Relaxed crystal structures

LiSrLa3MnO8 (Amm2), relaxed in r2SCAN+U:
{"group": "Amm2", "cell": {"a": 5.39, "b": 5.372, "c": 12.632}, "sites": [["Li", "2a", 0, 0, 0], ["Sr", "2b", 0.5, 0, 0.1305], ["La", "2a", 0, 0, 0.35], ["La", "2a", 0, 0, 0.6261], ["La", "2b", 0.5, 0, 0.8562], ["Mn", "2b", 0.5, 0, 0.4901], ["O", "2a", 0, 0, 0.1695], ["O", "2a", 0, 0, 0.8069], ["O", "2b", 0.5, 0, 0.3323], ["O", "2b", 0.5, 0, 0.6504], ["O", "8f", 0.257, 0.2443, 0.4866]]}

SrMn3O4 (I-42m), relaxed in r2SCAN+U:
{"group": "I-42m", "cell": {"a": 5.463, "c": 7.428}, "sites": [["Sr", "2b", 0, 0, 0.5], ["Mn", "2a", 0, 0, 0], ["Mn", "4d", 0, 0.5, 0.25], ["O", "8i", 0.22, 0.22, 0.1551]]}

SrMn5O6 (P31m), relaxed in r2SCAN+U:
{"group": "P31m", "cell": {"a": 6.025, "c": 5.474}, "sites": [["Sr", "1a", 0, 0, 0.92], ["Mn", "2b", "1/3", "2/3", -0.063], ["Mn", "3c", 0.3465, 0, 0.4342], ["O", "1a", 0, 0, 0.381], ["O", "2b", "1/3", "2/3", 0.3127], ["O", "3c", 0.3802, 0, 0.8043]]}

LiMn5O6 (P31m), relaxed in r2SCAN+U:
{"group": "P31m", "cell": {"a": 5.793, "c": 5.228}, "sites": [["Li", "1a", 0, 0, 0], ["Mn", "2b", "1/3", "2/3", 0.0116], ["Mn", "3c", 0.3269, 0, 0.5013], ["O", "1a", 0, 0, 0.6193], ["O", "2b", "1/3", "2/3", 0.6133], ["O", "3c", 0.3332, 0, 0.1127]]}

LiMn5O6 (P-1), relaxed in r2SCAN+U:
{"group": "P-1", "cell": {"a": 5.282, "b": 5.291, "c": 5.294, "alpha": 78.95, "beta": 72.24, "gamma": 61.98}, "sites": [["Li", "1a", 0, 0, 0], ["Mn", "1f", 0.5, 0, 0.5], ["Mn", "2i", 0.1643, 0.674, 0.497], ["Mn", "2i", 0.3308, 0.333, 0.9994], ["O", "2i", 0.0867, 0.3386, 0.7475], ["O", "2i", 0.25, 0.0033, 0.2505], ["O", "2i", 0.4222, 0.6603, 0.752]]}

SrMn5O6 (P31m), relaxed in PBE+U:
{"group": "P31m", "cell": {"a": 6.119, "c": 5.549}, "sites": [["Sr", "1a", 0, 0, 0.92], ["Mn", "2b", "1/3", "2/3", 0.9324], ["Mn", "3c", 0.3461, 0, 0.4329], ["O", "1a", 0, 0, 0.3736], ["O", "2b", "1/3", "2/3", 0.3105], ["O", "3c", 0.3753, 0, 0.8045]]}

SrMn5O6 (C2), relaxed in r2SCAN+U:
{"group": "C2", "cell": {"a": 10.591, "b": 4.887, "c": 6.851, "beta": 105.46}, "sites": [["Sr", "2a", 0, 0, 0], ["Mn", "2b", 0, -0.0229, 0.5], ["Mn", "4c", 0.3316, -0.0042, 0.181], ["Mn", "4c", 0.3272, -0.0137, 0.656], ["O", "4c", 0.1896, 0.2847, 0.0894], ["O", "4c", 0.0048, 0.7065, 0.2741], ["O", "4c", 0.1632, 0.2304, 0.5808]]}
